Relaxed structures from a DFT study of these cases:
- RuO4 adsorbed on a full inhibitor layer of octylphosphonic acid (bound by OctPO3H2 + OH* → PC8H18O3* + H2O; 4.1 per nm²) on amorphous SiO2 with 4.1 OH per nm²
- RuO4 adsorbed on a full inhibitor layer of octylphosphonic acid (bound by OctPO3H2 + OH* → PC8H18O3* + H2O; 4.1 per nm²), less one molecule per cell, on amorphous SiO2 with 4.1 OH per nm²
- the reaction [C8H17O3P]H* + RuO4 → [C8H17O3P]ORuO2(OH)* at a full inhibitor layer of octylphosphonic acid (bound by OctPO3H2 + OH* → PC8H18O3* + H2O; 4.1 per nm²), less one molecule per cell, on amorphous SiO2 with 4.1 OH per nm²
- the reaction O-H* + RuO4 → O-RuO3(OH)* at a full inhibitor layer of octylphosphonic acid (bound by OctPO3H2 + OH* → PC8H18O3* + H2O; 4.1 per nm²), less one molecule per cell, on amorphous SiO2 with 4.1 OH per nm²

They can include metastable forms and reference structures, such as a clean host or a free molecule. Learned potentials proposed many of the starting structures, and made any amorphous part.

A slab (C40H97O74P5RuSi29), relaxed in r2SCAN+rVV10 with the first 34 atoms held:
246
Lattice="12.0481 0 0 -0.1842 12.0409 0 0 0 32.5" pbc="T T F"
H 6.495 8.504 6
H 1.397 2.37 6.221
H 5.891 4.253 6.189
H 11.44 11.547 6.236
O 0.269 11.591 6.618
O 0.771 2.226 6.933
O 8.161 3.645 7.092
H 10.633 4.226 7.212
Si 6.606 3.958 7.436
Si 6.571 8.685 7.449
Si 0.771 0.764 7.654
O 7.192 10.182 7.744
H 2.94 4.14 7.884
Si 9.444 3.98 8.027
O 5.941 2.668 8.148
O 7.549 7.546 8.092
O 5.076 8.57 8.086
O 2.237 0.405 8.21
O 6.488 5.182 8.481
O 9.145 0.083 8.704
O 11.695 0.874 8.784
O 9.067 5.368 8.81
O 3.884 10.753 8.875
O 9.703 2.679 8.951
Si 7.654 6.183 8.968
Si 7.948 10.878 9.001
Si 3.326 0.06 9.347
Si 10.2 1.178 9.301
Si 4.285 9.267 9.312
O 8.806 9.659 9.647
O 2.968 8.441 9.835
O 6.863 11.426 10.101
O 5.329 9.28 10.562
O 2.308 11.819 10.685
Si 2.968 4.286 9.327
O 2.915 5.879 9.476
O 4.472 1.171 9.667
Si 5.349 2.538 9.675
O 4.349 3.759 9.975
O 1.763 3.539 10.12
O 7.36 6.43 10.549
Si 2.826 7.024 10.58
O 10.282 1.074 10.914
O 6.485 2.701 10.851
Si 9.222 9.492 11.206
O 1.392 6.855 11.319
O 10.725 10 11.429
O 4.146 7 11.54
O 11.715 3.204 11.58
Si 1.285 3.291 11.654
O 9.002 7.999 11.747
Si 7.1 11.467 11.692
O 9.014 3.158 11.8
Si 10.417 2.326 11.948
Si 4.955 8.378 11.895
Si 7.677 7.087 11.996
Si 2.019 0.302 12.134
O 7.768 0.889 12.117
Si 7.553 2.487 12.059
O 8.267 10.447 12.084
O 1.997 1.931 12.218
O 0.323 11.849 12.307
O 6.398 7.99 12.503
O 1.663 4.591 12.564
O 5.832 11.074 12.619
Si 11.458 10.606 12.729
Si 1.136 6.118 12.751
O 3.894 9.181 12.828
O 7.979 6.081 13.21
O 11.65 6.143 13.314
O 0.297 9.361 13.256
O 2.743 11.585 13.256
O 10.648 1.807 13.459
O 7.183 2.854 13.625
O 1.897 7.149 13.77
O 10.419 11.215 13.827
Si 3.303 10.215 13.924
Si 5.856 11.191 14.241
Si 1.108 8.466 14.334
Si 10.221 0.628 14.475
O 4.131 4.837 14.456
O 6.061 0.708 14.552
O 8.633 0.818 14.733
O 7.154 10.311 14.74
Si 7.293 1.713 14.786
H 3.206 4.628 14.751
Si 7.976 6.386 14.844
Si 11.107 6.61 14.79
O 9.584 7.024 14.804
O 6.324 5.812 14.931
O 2.235 9.473 14.898
O 4.538 10.571 14.899
O 1.087 0.981 15.172
O -0.018 7.865 15.337
O 1.686 4.479 15.401
O 7.396 7.896 15.439
H 9.885 9.427 15.358
P 5.016 5.413 15.607
H 4.34 7.692 15.58
O 11.379 5.399 15.869
P 7.611 9.345 15.868
O 10.812 0.72 15.975
O 8.452 5.268 15.999
C 9.298 9.724 16.224
O 7.083 2.219 16.33
H 3.129 6.643 16.294
C 4.202 6.866 16.284
H 9.358 10.813 16.305
P 0.567 4.543 16.36
O 11.95 3.148 16.633
O 5.211 4.406 16.725
Ru 0.597 0.615 16.751
H 10.938 3.226 16.873
O 0.543 10.985 16.855
O 6.719 9.572 17.099
H 4.903 2.906 17.243
O 9.51 3.37 17.246
H 6.475 10.576 17.245
O 6.176 11.96 17.22
P 8.706 4.625 17.389
H 10.895 8.966 17.413
P 6.399 1.379 17.506
H 6.472 4.461 17.468
C 9.814 9.084 17.516
H 3.808 9.196 17.481
O 4.965 1.982 17.627
H 5.766 7.462 17.641
H 9.403 8.08 17.629
O 1.843 1.235 17.701
C 4.696 7.241 17.681
H 3.104 4.565 17.84
H 1.288 6.289 17.801
H 10.603 1.141 17.862
C 1.057 5.226 17.945
O 7.311 4.477 18.068
H 10.399 6.176 18.121
O 11.488 1.002 18.239
H 4.587 6.375 18.339
C 3.95 8.444 18.264
H 2.016 3.395 18.546
C 2.252 4.463 18.517
H 0.203 5.167 18.624
C 9.518 5.715 18.57
H 2.943 8.127 18.568
H 9.897 10.94 18.558
H 8.376 1.78 18.683
C 9.491 9.936 18.736
H 8.818 6.509 18.843
H 8.406 10.045 18.823
C 7.335 1.687 19.002
H 5.54 9.641 19.057
H 7.049 2.662 19.396
C 4.672 9.103 19.442
H 10.551 4.067 19.493
H 11.913 8.472 19.457
H -0.048 10.213 19.611
H 7.236 11.667 19.632
H 4.767 4.479 19.75
C 9.906 4.895 19.808
C 2.662 4.904 19.916
H 2.832 5.989 19.941
H 4.022 9.865 19.885
C 7.173 0.599 20.065
H 5.725 7.331 20.087
C 11.575 9.313 20.075
C 10.053 9.411 20.05
H 9.813 0.194 20.201
H 3.786 3.096 20.171
H 9.011 4.428 20.235
H 9.614 8.434 20.282
H 6.126 0.536 20.38
H 9.737 1.925 20.413
C 3.917 4.167 20.371
H 11.431 6.29 20.418
C 5.164 8.161 20.533
H 1.843 4.704 20.62
C 9.55 0.974 20.924
C 10.624 5.705 20.88
H 2.048 9.818 20.926
H 9.731 10.081 20.856
H 0.113 0.118 20.971
H 1.868 8.079 20.972
H 6.907 9.33 20.977
H 0.1 1.851 21.136
H 4.316 7.705 21.06
C 8.071 0.846 21.28
H 9.939 6.435 21.327
H 11.814 4.028 21.481
C 6.073 8.872 21.528
C 1.6 9.002 21.503
C 0.086 9.163 21.483
H 2.589 0.113 21.702
C 11.961 0.922 21.69
H 7.741 1.747 21.811
H 5.372 2.529 21.839
H 6.378 3.966 21.783
C 4.26 4.357 21.842
H 2.531 1.861 21.895
H 7.938 0.011 21.978
C 11.22 4.815 21.963
H 11.665 8.306 21.98
H 5.533 9.706 21.997
C 10.498 0.868 22.111
H 4.422 5.42 22.052
H 7.114 7.094 22.122
H 11.854 10.045 22.073
C 5.481 3.539 22.253
C 2.343 0.913 22.405
H 0.817 6.125 22.39
H 3.402 4.05 22.455
H 10.416 4.294 22.5
C 6.631 7.953 22.604
H 10.123 11.969 22.647
H 10.29 1.673 22.827
C 0.89 0.82 22.853
H 3.269 8.845 22.892
C 2.185 8.982 22.907
C 0.059 5.561 22.95
H 8.479 9.027 22.962
H 3.036 0.843 23.247
H 5.803 7.54 23.191
H 1.283 3.855 23.345
H 1.977 9.918 23.43
H 0.539 11.916 23.384
H 11.51 6.303 23.492
H 1.756 8.17 23.5
C 7.622 8.649 23.527
H 0.673 1.613 23.577
C 5.692 3.429 23.761
C 0.766 4.628 23.925
H 6.531 2.751 23.954
H 6.82 5.264 24.01
H 7.157 9.501 24.029
H 4.809 2.955 24.205
H 2.502 5.859 24.213
H 8.001 7.975 24.297
C 5.953 4.763 24.448
H 5.1 5.436 24.35
H 0.022 4.101 24.536
C 1.774 5.324 24.836
H 0.615 7.103 25.327
H 2.345 4.567 25.383
H 6.147 4.629 25.513
C 1.139 6.289 25.83
H 0.414 5.771 26.463
H 1.89 6.738 26.481

A slab (C40H97O70P5Si29), relaxed in r2SCAN+rVV10 with the first 34 atoms held:
241
Lattice="12.0481 0 0 -0.1842 12.0409 0 0 0 35" pbc="T T F"
H 6.495 8.504 6
H 1.397 2.37 6.221
H 5.891 4.253 6.189
H 11.44 11.547 6.236
O 0.269 11.591 6.618
O 0.771 2.226 6.933
O 8.161 3.645 7.092
H 10.633 4.226 7.212
Si 6.606 3.958 7.436
Si 6.571 8.685 7.449
Si 0.771 0.764 7.654
O 7.192 10.182 7.743
H 2.94 4.14 7.884
Si 9.444 3.98 8.027
O 5.941 2.668 8.147
O 7.549 7.546 8.092
O 5.076 8.57 8.086
O 2.237 0.405 8.21
O 6.488 5.182 8.481
O 9.145 0.083 8.704
O 11.695 0.874 8.784
O 9.067 5.368 8.81
O 3.884 10.753 8.875
O 9.703 2.679 8.951
Si 7.654 6.183 8.968
Si 7.948 10.878 9.001
Si 3.326 0.06 9.346
Si 10.2 1.178 9.301
Si 4.285 9.267 9.312
O 8.806 9.659 9.647
O 2.968 8.441 9.835
O 6.863 11.426 10.101
O 5.329 9.28 10.562
O 2.308 11.819 10.685
Si 2.998 4.289 9.325
O 2.96 5.882 9.475
O 4.472 1.168 9.666
Si 5.361 2.526 9.683
O 4.375 3.759 9.98
O 1.791 3.545 10.112
O 7.344 6.431 10.546
Si 2.831 7.024 10.577
O 10.282 1.078 10.909
O 6.477 2.648 10.888
Si 9.222 9.466 11.197
O 1.377 6.841 11.274
O 10.729 9.971 11.388
O 11.7 3.245 11.488
Si 1.268 3.301 11.629
O 4.13 7.018 11.565
O 9.003 7.973 11.742
Si 7.109 11.449 11.702
O 8.994 3.164 11.773
Si 10.416 2.364 11.9
Si 4.947 8.396 11.906
Si 7.659 7.087 11.992
Si 2.008 0.305 12.127
Si 7.563 2.454 12.09
O 8.257 10.405 12.08
O 7.809 0.857 12.154
O 1.953 1.934 12.212
O 0.32 11.832 12.286
O 6.395 8.008 12.503
O 1.631 4.592 12.558
Si 1.096 6.12 12.707
Si 11.435 10.601 12.691
O 5.857 11.06 12.659
O 3.895 9.207 12.841
O 7.928 6.079 13.211
O 11.607 6.147 13.256
O 0.237 9.356 13.273
O 2.722 11.606 13.267
O 10.694 1.878 13.404
O 7.251 2.813 13.672
O 1.857 7.146 13.729
O 10.354 11.253 13.709
Si 3.289 10.237 13.936
Si 1.07 8.452 14.322
Si 5.893 11.145 14.287
Si 10.381 0.67 14.426
O 4.106 4.677 14.395
O 6.252 0.64 14.632
H 3.2 4.416 14.688
Si 7.913 6.367 14.846
Si 11.076 6.558 14.756
O 9.548 6.954 14.818
O 7.121 10.193 14.814
O 8.844 0.93 14.903
Si 7.43 1.707 14.867
O 6.194 5.924 14.881
O 2.203 9.467 14.876
O 4.518 10.613 14.913
H 9.889 9.416 15.181
H 3.832 7.465 15.286
O -0.042 7.807 15.319
O 1.582 4.169 15.448
P 4.922 5.385 15.535
O 7.445 7.846 15.619
O 11.392 0.63 15.672
O 11.347 5.305 15.775
O 8.301 5.14 15.911
H 9.284 10.897 15.899
P 7.704 9.313 15.964
H 11.616 1.479 16.101
C 3.923 6.756 16.112
C 9.397 9.824 16.061
H 2.921 6.344 16.275
O 7.148 2.222 16.406
P 0.448 4.389 16.367
O 11.703 3.087 16.747
O 5.183 4.428 16.684
H 4.781 2.844 16.957
H 11.254 9.995 17.015
H 10.748 3.318 17.106
H 5.344 8.016 17.092
O 4.802 1.877 17.214
H 2.872 8.881 17.331
O 6.955 9.612 17.273
C 10.257 9.66 17.314
O 6.228 11.966 17.319
P 8.578 4.886 17.43
C 4.47 7.428 17.365
H 6.665 10.608 17.381
P 6.27 1.399 17.466
H 6.371 4.651 17.518
O 9.436 3.679 17.615
H 10.238 6.549 17.618
H 10.364 8.615 17.598
H 3.03 4.713 17.827
H 1.083 6.214 17.765
C 0.927 5.141 17.924
O 7.187 4.82 18.129
H 4.824 6.663 18.062
H 8.662 7.162 18.138
C 3.461 8.334 18.074
H 9.468 11.482 18.137
C 9.345 6.308 18.199
H 0.396 11.476 18.266
H 4.603 10.121 18.397
H 2.089 3.396 18.469
C 2.191 4.486 18.488
C 9.79 10.498 18.499
H 0.083 5.036 18.614
H 2.754 7.711 18.637
H 8.854 1.778 18.726
H 11.65 0.659 19.048
C 4.135 9.342 19.008
H 8.908 10.037 18.957
C 6.736 1.913 19.105
H 2.697 0.705 19.186
H 6.582 2.99 19.181
C -0.104 11.726 19.208
H 5.928 8.192 19.325
H 11.409 7.355 19.411
C 8.156 1.542 19.533
H 4.626 5.183 19.52
H 3.373 9.849 19.612
C 10.882 10.686 19.55
H 8.218 0.465 19.718
H 10.256 5.058 19.701
C 9.747 6.027 19.653
H 11.381 9.728 19.731
H 5.991 1.432 19.751
C 2.531 4.948 19.901
C 5.193 8.738 19.925
H 1.67 1.84 20.041
H 2.339 6.025 19.994
C 2.167 0.867 20.131
H 6.308 10.568 20.071
H 4.203 3.611 20.157
C 10.67 7.117 20.187
H 10.656 2.43 20.303
C 3.988 4.682 20.258
H 8.853 5.933 20.278
H 10.098 8.037 20.346
C 0.925 11.831 20.326
H 1.42 10.857 20.447
H 10.42 10.965 20.504
H 8.38 3.386 20.598
H 1.869 4.46 20.628
H 4.736 7.998 20.595
C 5.94 9.782 20.745
C 8.568 2.32 20.777
H 7.79 8.701 20.808
H 1.059 7.983 20.924
H 6.358 5.772 21.124
H 3.91 1.683 21.167
C 10.029 2.133 21.154
C 3.158 0.9 21.289
H 10.236 1.069 21.328
H 11.928 5.783 21.305
H 0.402 12.019 21.273
H 5.252 10.276 21.444
H 3.498 11.985 21.376
C 11.431 6.751 21.454
C 7.114 9.194 21.518
H 7.927 2.033 21.621
C 4.367 5.168 21.649
H 8.269 11.022 21.679
H 6.267 4.157 21.796
H 3.984 6.187 21.786
C 0.432 7.8 21.808
H 0.487 2.989 21.937
C 5.867 5.173 21.903
H -0.066 8.752 22.022
H 2.644 1.081 22.237
H 10.246 4.003 22.19
H 6.749 8.403 22.183
H 10.738 6.612 22.293
H 3.072 8.459 22.277
C 7.881 10.23 22.326
C 10.43 2.938 22.382
H 3.866 4.555 22.408
H 8.19 6.479 22.727
C 11.884 2.744 22.787
H 1.74 6.402 22.768
H 8.728 9.787 22.853
H 1.447 10.259 22.906
H 0.016 1.683 23.005
C 1.335 7.4 22.969
H 7.235 10.702 23.071
H 9.781 2.667 23.224
C 2.492 8.37 23.204
C 6.235 5.725 23.274
H 8.217 4.852 23.408
H 5.775 6.713 23.392
C 7.739 5.832 23.485
H 2.366 3.565 23.566
C 2.055 9.757 23.661
H 0.086 4.641 23.758
H 0.74 7.31 23.886
H 3.171 7.94 23.948
H 2.917 10.397 23.859
C 0.244 3.582 23.991
H 5.792 5.092 24.052
C 1.692 3.356 24.4
H 7.983 6.249 24.463
H 1.466 9.698 24.58
H 1.857 2.318 24.7
H 11.628 3.352 24.831
H 1.984 3.996 25.234

A slab (C40H97O70P5Si29), relaxed in r2SCAN+rVV10 with the first 34 atoms held:
241
Lattice="12.0481 0 0 -0.1842 12.0409 0 0 0 35" pbc="T T F"
H 6.495 8.504 6
H 1.397 2.37 6.221
H 5.891 4.253 6.189
H 11.44 11.547 6.236
O 0.269 11.591 6.618
O 0.771 2.226 6.933
O 8.161 3.645 7.092
H 10.633 4.226 7.212
Si 6.606 3.958 7.436
Si 6.571 8.685 7.449
Si 0.771 0.764 7.654
O 7.192 10.182 7.743
H 2.94 4.14 7.884
Si 9.444 3.98 8.027
O 5.941 2.668 8.147
O 7.549 7.546 8.092
O 5.076 8.57 8.086
O 2.237 0.405 8.21
O 6.488 5.182 8.481
O 9.145 0.083 8.704
O 11.695 0.874 8.784
O 9.067 5.368 8.81
O 3.884 10.753 8.875
O 9.703 2.679 8.951
Si 7.654 6.183 8.968
Si 7.948 10.878 9.001
Si 3.326 0.06 9.346
Si 10.2 1.178 9.301
Si 4.285 9.267 9.312
O 8.806 9.659 9.647
O 2.968 8.441 9.835
O 6.863 11.426 10.101
O 5.329 9.28 10.562
O 2.308 11.819 10.685
Si 2.994 4.29 9.327
O 2.947 5.883 9.481
O 4.47 1.171 9.666
Si 5.36 2.529 9.683
O 4.375 3.763 9.976
O 1.793 3.544 10.121
O 7.334 6.434 10.539
Si 2.831 7.026 10.584
O 10.28 1.072 10.906
O 6.474 2.656 10.888
Si 9.212 9.47 11.205
O 1.388 6.847 11.304
O 10.715 9.975 11.425
O 11.703 3.237 11.494
Si 1.271 3.297 11.637
O 4.134 7.018 11.564
O 8.999 3.175 11.747
O 8.992 7.973 11.744
Si 7.109 11.465 11.699
Si 10.411 2.362 11.89
Si 4.948 8.396 11.906
Si 7.65 7.083 11.986
Si 2.004 0.3 12.129
O 7.818 0.87 12.145
Si 7.572 2.466 12.081
O 8.249 10.414 12.085
O 1.957 1.929 12.217
O 0.31 11.837 12.286
O 6.395 8.01 12.502
O 1.628 4.584 12.574
Si 1.102 6.114 12.73
Si 11.453 10.592 12.716
O 5.845 11.108 12.652
O 3.901 9.208 12.846
O 7.899 6.044 13.183
O 0.296 9.355 13.248
O 11.604 6.147 13.259
O 2.712 11.594 13.272
O 10.662 1.858 13.389
O 7.283 2.823 13.668
O 1.86 7.124 13.772
O 10.413 11.221 13.801
Si 3.294 10.233 13.945
Si 1.081 8.45 14.335
Si 5.89 11.198 14.278
Si 10.38 0.671 14.444
O 4.033 4.661 14.528
O 6.224 0.691 14.653
Si 11.044 6.583 14.738
H 3.125 4.431 14.849
Si 7.868 6.354 14.812
O 9.507 6.955 14.769
O 7.17 10.295 14.786
O 8.83 0.881 14.883
Si 7.449 1.715 14.862
O 6.182 5.811 14.856
O 2.221 9.457 14.897
O 4.533 10.625 14.908
O -0.078 7.837 15.3
H 9.813 9.81 15.3
O 7.31 7.865 15.427
O 1.525 4.182 15.506
H 4.117 7.592 15.471
P 4.927 5.364 15.606
O 11.398 0.767 15.676
O 11.309 5.36 15.799
P 7.611 9.293 15.892
O 8.28 5.23 15.984
H 11.558 1.639 16.088
H 2.972 6.507 16.235
C 4.029 6.797 16.216
C 9.331 9.515 16.233
O 7.245 2.257 16.401
P 0.399 4.456 16.422
H 9.707 8.52 16.455
H 11.698 10.739 16.655
O 5.211 4.437 16.775
O 11.638 3.177 16.851
H 4.932 2.883 17.094
O 6.759 9.554 17.147
H 10.704 3.447 17.233
H 9.377 11.482 17.166
H 3.413 9.12 17.323
H 6.587 10.563 17.319
O 4.973 1.921 17.381
C 9.7 10.458 17.377
O 6.385 11.997 17.368
P 6.448 1.43 17.523
P 8.562 5.082 17.514
H 5.528 7.591 17.547
H 6.369 4.778 17.627
H 10.179 6.802 17.555
C 4.485 7.27 17.595
C 11.21 10.421 17.58
H 1.19 6.28 17.738
O 9.437 3.906 17.787
H 11.528 9.387 17.76
H 1.562 0.217 17.897
H 2.918 4.488 17.917
C 0.904 5.244 17.953
H 8.597 7.403 18.081
C 3.626 8.414 18.133
O 7.174 5.03 18.223
C 9.307 6.575 18.175
H 4.456 6.424 18.285
H 9.183 10.149 18.293
H 2.652 8.013 18.448
H 1.659 10.616 18.433
H 9.152 1.717 18.588
C 2.063 4.479 18.6
H 0.032 5.278 18.616
H 11.351 0.232 18.672
H 1.784 3.425 18.72
C 11.683 11.307 18.72
C 1.141 11.547 18.697
H 5.063 9.815 18.864
C 7.071 1.955 19.105
H 6.98 3.041 19.156
H 11.459 7.669 19.233
C 4.276 9.185 19.283
H 3.267 1.509 19.411
C 8.499 1.521 19.441
H 3.736 11.941 19.411
H 8.528 0.444 19.635
H 4.589 4.696 19.635
C 9.763 6.424 19.631
H 3.539 9.871 19.712
H 11.394 10.854 19.679
H 6.355 1.542 19.825
H 10.275 5.462 19.752
H 6.944 10.13 19.821
C 2.498 5.044 19.95
H 2.588 6.136 19.883
C 1.854 0.015 20.031
C 3.27 0.574 19.978
H 5.42 7.491 20.01
C 10.707 7.556 20.024
H 11.085 2.298 20.081
H 10.158 8.505 20.051
H 8.894 6.391 20.297
H 7.589 8.585 20.331
H 1.181 0.79 20.417
H 3.762 3.361 20.401
C 3.833 4.454 20.393
C 4.854 8.34 20.412
H 8.854 3.369 20.458
C 9.011 2.301 20.648
H 1.727 4.845 20.706
H 1.008 8.627 20.749
C 7.112 9.502 20.701
H 1.626 11.237 20.762
C 10.481 2.07 20.97
H 4.028 7.911 20.99
H 10.652 1.008 21.19
H 6.396 4.844 21.213
H 9.001 10.477 21.179
H -0.07 6.382 21.291
C 11.439 7.337 21.339
C 5.774 9.133 21.341
C 3.838 0.792 21.373
H 4.834 1.241 21.354
H 8.401 2.055 21.527
C 0.381 8.458 21.637
H 5.267 10.049 21.67
C 8.052 10.222 21.659
H 1.026 2.723 21.764
C 4.32 4.941 21.75
H 4.263 6.033 21.789
H 11.875 9.39 21.795
H 10.879 3.981 21.881
H 3.728 11.886 21.914
H 3.192 1.449 21.962
C 5.754 4.516 22.042
H 7.607 11.154 22.02
C 10.957 2.917 22.145
H 5.819 3.42 22.057
H 10.723 7.242 22.165
H 5.968 8.55 22.249
H 2.801 9.583 22.256
H 3.652 4.575 22.539
H 8.276 9.604 22.533
C 0.327 2.606 22.603
H 1.859 7.258 22.615
H 8.394 4.98 22.784
C 1.285 8.169 22.828
H 0.385 1.548 22.893
H 10.275 2.771 22.992
H 0.848 10.976 23.033
C 2.248 9.308 23.162
C 6.301 5.075 23.348
H 6.228 6.169 23.322
H 0.927 4.505 23.423
C 7.744 4.662 23.604
H 2.879 2.884 23.694
H 7.832 3.576 23.682
H 0.671 7.944 23.709
C 1.56 10.541 23.738
C 0.788 3.473 23.77
H 2.997 8.949 23.875
H 2.283 11.32 23.987
H 5.666 4.749 24.18
C 2.067 2.962 24.421
H -0.009 3.514 24.521
H 8.135 5.094 24.527
H 1.012 10.288 24.65
H 1.912 1.966 24.842
H 2.406 3.618 25.225

A slab (C40H97O74P5RuSi29), relaxed in r2SCAN+rVV10 with the first 34 atoms held:
246
Lattice="12.0481 0 0 -0.1842 12.0409 0 0 0 32.5" pbc="T T F"
H 6.495 8.504 6
H 1.397 2.37 6.221
H 5.891 4.253 6.189
H 11.44 11.547 6.236
O 0.269 11.591 6.618
O 0.771 2.226 6.933
O 8.161 3.645 7.092
H 10.633 4.226 7.212
Si 6.606 3.958 7.436
Si 6.571 8.685 7.449
Si 0.771 0.764 7.654
O 7.192 10.182 7.744
H 2.94 4.14 7.884
Si 9.444 3.98 8.027
O 5.941 2.668 8.148
O 7.549 7.546 8.092
O 5.076 8.57 8.086
O 2.237 0.405 8.21
O 6.488 5.182 8.481
O 9.145 0.083 8.704
O 11.695 0.874 8.784
O 9.067 5.368 8.81
O 3.884 10.753 8.875
O 9.703 2.679 8.951
Si 7.654 6.183 8.968
Si 7.948 10.878 9.001
Si 3.326 0.06 9.347
Si 10.2 1.178 9.301
Si 4.285 9.267 9.312
O 8.806 9.659 9.647
O 2.968 8.441 9.835
O 6.863 11.426 10.101
O 5.329 9.28 10.562
O 2.308 11.819 10.685
Si 3.002 4.292 9.324
O 2.971 5.885 9.471
O 4.472 1.168 9.665
Si 5.362 2.525 9.682
O 4.377 3.758 9.979
O 1.793 3.554 10.113
O 7.343 6.43 10.546
Si 2.829 7.024 10.576
O 10.281 1.081 10.909
O 6.477 2.647 10.886
Si 9.219 9.466 11.198
O 1.37 6.83 11.262
O 10.726 9.972 11.387
O 11.7 3.249 11.478
Si 1.268 3.304 11.627
O 4.123 7.021 11.57
O 9.001 7.973 11.742
Si 7.108 11.451 11.703
O 8.994 3.169 11.765
Si 10.416 2.371 11.895
Si 4.946 8.397 11.907
Si 7.658 7.086 11.993
Si 2.006 0.308 12.124
Si 7.565 2.455 12.086
O 8.254 10.404 12.081
O 7.812 0.86 12.152
O 1.954 1.938 12.209
O 0.316 11.841 12.271
O 6.393 8.004 12.503
O 1.627 4.591 12.565
Si 1.087 6.119 12.7
Si 11.435 10.61 12.684
O 5.855 11.072 12.662
O 3.898 9.214 12.844
O 7.93 6.077 13.211
O 11.6 6.141 13.256
O 0.236 9.369 13.272
O 2.711 11.606 13.268
O 10.695 1.894 13.401
O 7.253 2.815 13.667
O 1.849 7.154 13.71
O 10.358 11.269 13.7
Si 3.284 10.241 13.939
Si 1.066 8.456 14.316
Si 5.887 11.154 14.291
Si 10.385 0.682 14.42
O 4.12 4.621 14.401
O 6.252 0.647 14.643
H 3.21 4.375 14.693
Si 7.909 6.367 14.848
Si 11.07 6.558 14.755
O 9.542 6.957 14.817
O 7.104 10.191 14.82
O 8.846 0.93 14.893
Si 7.435 1.712 14.863
O 6.193 5.907 14.867
O 2.202 9.464 14.878
O 4.509 10.629 14.916
H 9.855 9.412 15.095
H 3.763 7.393 15.159
O -0.043 7.804 15.31
O 1.571 4.176 15.484
P 4.919 5.377 15.524
O 7.43 7.843 15.617
O 11.397 0.645 15.665
O 11.333 5.311 15.784
O 8.295 5.159 15.935
H 9.285 10.884 15.859
C 3.905 6.759 16.035
P 7.708 9.309 15.957
C 9.404 9.808 16.002
H 11.609 1.49 16.106
H 2.921 6.338 16.267
O 7.176 2.238 16.401
P 0.431 4.403 16.393
O 5.18 4.462 16.707
O 11.682 3.101 16.777
H 5.166 8.297 16.822
H 11.293 9.987 16.881
H 4.849 2.888 17.039
H 10.736 3.337 17.143
C 4.488 7.54 17.21
C 10.315 9.627 17.212
O 4.877 1.929 17.333
O 6.998 9.621 17.286
O 6.263 11.983 17.339
H 6.709 10.615 17.396
P 6.346 1.418 17.5
H 6.354 4.706 17.543
P 8.565 4.931 17.461
H 10.452 8.578 17.464
H 2.711 8.736 17.464
H 10.244 6.568 17.638
O 9.417 3.724 17.671
H 3.024 4.91 17.83
H 0.993 6.246 17.811
H 5.098 6.874 17.826
C 0.899 5.164 17.955
H 0.444 11.466 18.041
H 8.674 7.224 18.126
C 3.45 8.229 18.094
H 9.52 11.409 18.11
O 7.17 4.884 18.154
C 9.339 6.359 18.213
H 2.201 3.48 18.361
H 4.471 10.088 18.434
C 9.888 10.429 18.436
C 2.211 4.569 18.472
H 9.015 1.669 18.67
H 0.077 5 18.66
H 2.906 7.473 18.674
H 2.678 0.834 18.778
H 11.702 0.618 18.869
H 9.047 9.935 18.932
C 4.093 9.252 19.035
C -0.008 11.705 19.01
C 6.917 1.925 19.107
H 6.836 3.011 19.153
H 5.947 8.174 19.218
H 11.417 7.378 19.41
C 11.038 10.632 19.418
C 8.326 1.478 19.496
H 4.545 5.626 19.591
H 11.575 9.687 19.556
H 8.332 0.401 19.69
H 4.425 3.891 19.72
C 9.721 6.102 19.678
H 3.329 9.672 19.699
C 2.244 0.952 19.777
H 6.171 1.513 19.797
H 1.686 1.896 19.76
H 10.203 5.121 19.752
C 2.548 4.921 19.92
C 5.235 8.686 19.871
H 6.282 10.561 19.978
H 1.633 10.916 20.146
C 1.083 11.862 20.058
C 4.051 4.827 20.156
H 2.207 5.937 20.159
C 10.674 7.176 20.192
H 10.897 2.212 20.258
H 8.82 6.056 20.299
H 10.128 8.115 20.337
H 10.635 10.889 20.404
H 8.694 3.317 20.514
H 7.87 8.689 20.471
H 4.006 1.889 20.646
H 2.011 4.253 20.607
H 4.849 7.923 20.561
C 8.803 2.246 20.723
C 6.011 9.737 20.654
H 3.974 0.127 20.789
C 3.355 1.029 20.816
H 1.098 7.967 20.901
H 0.619 12.029 21.04
C 10.248 1.965 21.107
H 6.475 4.314 21.082
H 10.38 0.892 21.292
H 11.894 5.827 21.334
C 7.275 9.151 21.27
H 6.303 6.022 21.423
H 5.382 10.174 21.44
H 8.439 10.977 21.353
C 11.426 6.812 21.465
H 8.143 2.025 21.574
C 4.476 4.901 21.615
H 2.943 1.115 21.826
C 5.988 5.027 21.758
C 0.464 7.833 21.79
H 0.759 2.597 21.92
H 6.994 8.332 21.94
H 0 8.809 21.976
C 8.123 10.168 22.018
H 10.618 3.824 22.123
H 4.128 4.002 22.138
H 3.988 5.752 22.108
H 3.193 8.228 22.199
C 10.701 2.749 22.331
H 10.729 6.717 22.307
H 8.52 4.663 22.427
H 9.031 9.716 22.432
H 1.767 10.244 22.556
C 0.078 2.438 22.766
H 1.661 6.392 22.831
H 7.565 10.615 22.845
H 0.157 1.374 23.02
C 1.348 7.435 22.966
C 2.594 8.307 23.116
H 10.018 2.545 23.167
C 6.498 4.776 23.172
O 8.247 6.474 23.237
C 7.985 5.072 23.291
H 6.32 3.731 23.45
C 2.292 9.776 23.392
H 2.665 3.083 23.581
H 3.211 10.342 23.558
H 0.486 4.339 23.681
C 0.541 3.277 23.95
H 5.948 5.394 23.893
H 0.761 7.464 23.892
H 3.218 7.908 23.922
H 8.451 4.608 24.171
H 1.665 9.885 24.281
C 1.954 2.93 24.396
O 6.683 8.55 24.468
H 2.021 1.881 24.698
Ru 8.089 7.661 24.687
H 11.893 3.137 24.785
O 9.633 8.238 25.003
H 2.276 3.543 25.24
H 7.645 5.465 25.556
O 7.706 6.339 25.965
